Relaxed structures: GaP0.6875Sb0.3125/Zn0.25Cd0.125Mg0.625S0.875Te0.125 on AlAs0.8125P0.1875(110)

Each layer is strained to the substrate's lattice, and an alloy is one quasirandom cell.

Bulk GaP0.6875Sb0.3125, strained in its (110) plane (16 Ga, 11 P and 5 Sb atoms), relaxed in r2SCAN+rVV10:
32
Lattice="7.9592 0 0 0 11.256 0 0 0 7.9997" pbc="T T T"
Ga 3.858 0.118 1.012
P 1.992 4.217 1.034
P 5.965 4.222 1.037
Ga 0.004 5.557 1.013
Sb 5.966 9.838 1.048
Ga 3.977 5.488 1.13
P 1.994 9.847 1.071
Ga 0.13 0.022 1.165
P 0.02 1.541 2.948
Ga 2.006 8.298 2.894
P 3.957 1.514 2.985
Ga 5.975 2.84 2.972
Ga 1.981 2.86 2.991
P 0.021 6.918 2.981
P 3.947 6.906 2.972
Ga 5.942 8.159 2.991
Ga 7.954 0.162 4.801
Ga 3.957 5.515 4.856
Sb 5.957 9.844 4.943
Ga 3.969 0.25 5.015
P 1.993 4.213 4.955
P 5.965 4.218 4.963
Ga 0.029 5.585 4.992
Sb 1.989 9.852 4.972
Sb 0.01 1.479 7.014
P 3.948 1.534 7.033
Ga 2.094 2.985 6.996
Ga 5.847 2.954 7.024
P 0.052 6.913 7.028
Sb 3.967 6.953 7.012
Ga 6.147 8.321 6.997
Ga 1.858 8.459 7.151

Bulk Zn0.25Cd0.125Mg0.625S0.875Te0.125, strained in its (110) plane (2 Cd, 10 Mg, 14 S, 2 Te and 4 Zn atoms), relaxed in r2SCAN+rVV10:
32
Lattice="7.9592 0 0 0 11.256 0 0 0 8.1636" pbc="T T T"
S 5.831 4.298 0.928
Zn 7.952 11.121 0.906
S 2.133 4.267 0.981
Cd 0.017 5.62 1.019
Zn 3.962 5.686 0.992
S 2.01 9.881 0.978
S 5.938 9.854 1.043
Zn 3.966 11.234 1.009
S 3.999 6.998 2.944
Zn 5.944 8.347 2.871
S 3.901 1.315 2.96
Te 0.078 1.36 3.01
Mg 2.188 3.014 3.03
Mg 1.992 8.472 3.005
Cd 5.827 2.947 3.058
S 7.923 7.081 3.072
Mg 3.812 0.135 5.099
S 2.022 4.251 5.13
Mg 3.983 5.715 5.103
Mg 7.958 5.66 5.099
S 2.041 9.744 5.111
Te 5.914 9.724 5.058
S 5.942 4.279 5.211
Mg 0.164 11.222 5.328
S 0.045 7.051 7.106
S 3.956 1.349 7.226
Mg 2.019 2.839 7.177
Mg 5.94 2.785 7.172
S 3.939 6.961 7.218
Mg 2.03 8.447 7.167
S 0.018 1.401 7.268
Mg 5.942 8.292 7.34

A superlattice of the two layers (4 Cd, 32 Ga, 20 Mg, 22 P, 28 S, 10 Sb, 4 Te and 8 Zn atoms), relaxed in r2SCAN:
128
Lattice="7.9592 0 0 0 11.256 0 0 0 32.3268" pbc="T T T"
Sb 5.981 9.945 0.893
P 5.972 4.309 1.045
P 1.988 10.003 1.018
Ga 0.119 0.166 1.129
P 1.992 4.284 1.076
Ga 3.965 5.558 1.095
Ga 3.87 0.145 1.169
Ga 0.02 5.57 1.164
P 0.016 1.699 2.906
P 3.959 7.078 2.874
Ga 5.96 8.357 2.934
Ga 2.002 8.471 2.854
P 3.969 1.664 3.021
Ga 1.994 3.005 3.04
Ga 5.969 3.008 3.005
P 0.024 7.085 2.988
Ga 7.955 0.297 4.749
Ga 3.963 5.689 4.794
Sb 5.96 9.98 4.94
Ga 3.975 0.381 5.027
P 2.002 4.374 4.977
P 5.965 4.383 4.973
Ga 0.031 5.744 4.992
Sb 1.992 9.991 4.958
Sb 0.01 1.617 6.971
P 3.953 1.675 7.027
Ga 2.098 3.127 7.004
Ga 5.849 3.102 7.014
P 0.05 7.069 7.019
Sb 3.968 7.105 6.975
Ga 6.145 8.475 7.012
Ga 1.858 8.605 7.139
Ga 3.861 0.258 8.993
P 1.993 4.37 9.029
P 5.969 4.373 9.016
Ga 0.005 5.707 8.985
Ga 0.132 0.161 9.133
Ga 3.98 5.641 9.102
P 1.997 9.986 9.058
Sb 5.965 9.971 9.088
P 0.027 1.683 10.917
P 3.957 1.674 10.939
Ga 5.983 2.977 10.935
P 0.027 7.047 10.948
Ga 2.009 8.434 10.888
Ga 1.981 3.016 10.985
P 3.948 7.034 10.972
Ga 5.949 8.286 11.047
Ga 7.955 0.339 12.793
Ga 3.978 0.388 12.928
P 5.969 4.339 12.929
Ga 3.964 5.639 12.865
Sb 1.991 10.018 12.94
P 1.986 4.329 12.986
Ga 0.013 5.728 12.953
Sb 5.966 10.008 12.989
Ga 2.11 2.943 14.94
Ga 5.841 2.978 14.908
P 7.958 7.138 14.897
P 3.988 1.54 14.995
Ga 1.896 8.495 15.025
Sb 7.94 1.493 15.092
Sb 3.989 7.022 15.051
Ga 6.072 8.514 15.076
Zn 3.977 0.01 16.859
S 5.844 4.197 16.941
Cd 0.005 5.627 16.884
S 2.108 4.172 16.969
S 2.019 9.777 17
Zn 7.94 10.988 16.991
Zn 3.967 5.566 17.126
S 5.933 9.729 17.078
S 3.901 1.181 18.939
Zn 5.948 8.176 18.894
Cd 5.855 2.77 19.045
Mg 2.19 2.875 19.011
Mg 2.002 8.331 19.031
Te 0.107 1.2 19.119
S 3.995 6.858 19.07
S 7.936 6.934 19.07
S 2.025 4.104 21.124
Mg 0 5.514 21.083
S 2.031 9.603 21.137
Te 5.898 9.583 21.065
Mg 3.798 11.253 21.079
S 5.952 4.122 21.209
Mg 3.995 5.553 21.17
Mg 0.144 11.055 21.418
S 0.049 6.89 23.111
S 3.944 1.206 23.22
Mg 5.926 2.644 23.178
Mg 2.009 2.695 23.17
Mg 2.032 8.293 23.181
S 0.005 1.273 23.321
S 3.943 6.813 23.259
Mg 5.951 8.133 23.332
S 2.124 4.105 25.148
S 5.83 4.141 25.115
S 2 9.743 25.147
Zn 7.945 10.993 25.112
Cd 0.016 5.475 25.206
Zn 3.957 5.523 25.183
S 5.936 9.722 25.17
Zn 3.956 11.094 25.178
Zn 5.943 8.231 26.985
S 3.994 6.888 27.095
S 3.903 1.147 27.163
Mg 2.182 2.834 27.179
Cd 5.83 2.791 27.246
S 7.925 6.967 27.248
Mg 1.994 8.36 27.177
Te 0.069 1.183 27.256
S 2.027 4.164 29.214
Mg 3.979 5.608 29.22
Te 5.889 9.552 29.187
Mg 0.015 5.546 29.265
S 2.019 9.59 29.313
Mg 3.791 11.249 29.327
S 5.945 4.2 29.362
Mg 0.128 11.047 29.59
Mg 2.003 2.889 31.32
S 0.055 1.405 31.409
S 3.921 1.378 31.386
Mg 5.955 2.775 31.37
S 0.108 6.787 31.427
S 3.886 6.783 31.39
Mg 5.973 7.973 31.357
Mg 2.014 8.371 31.412
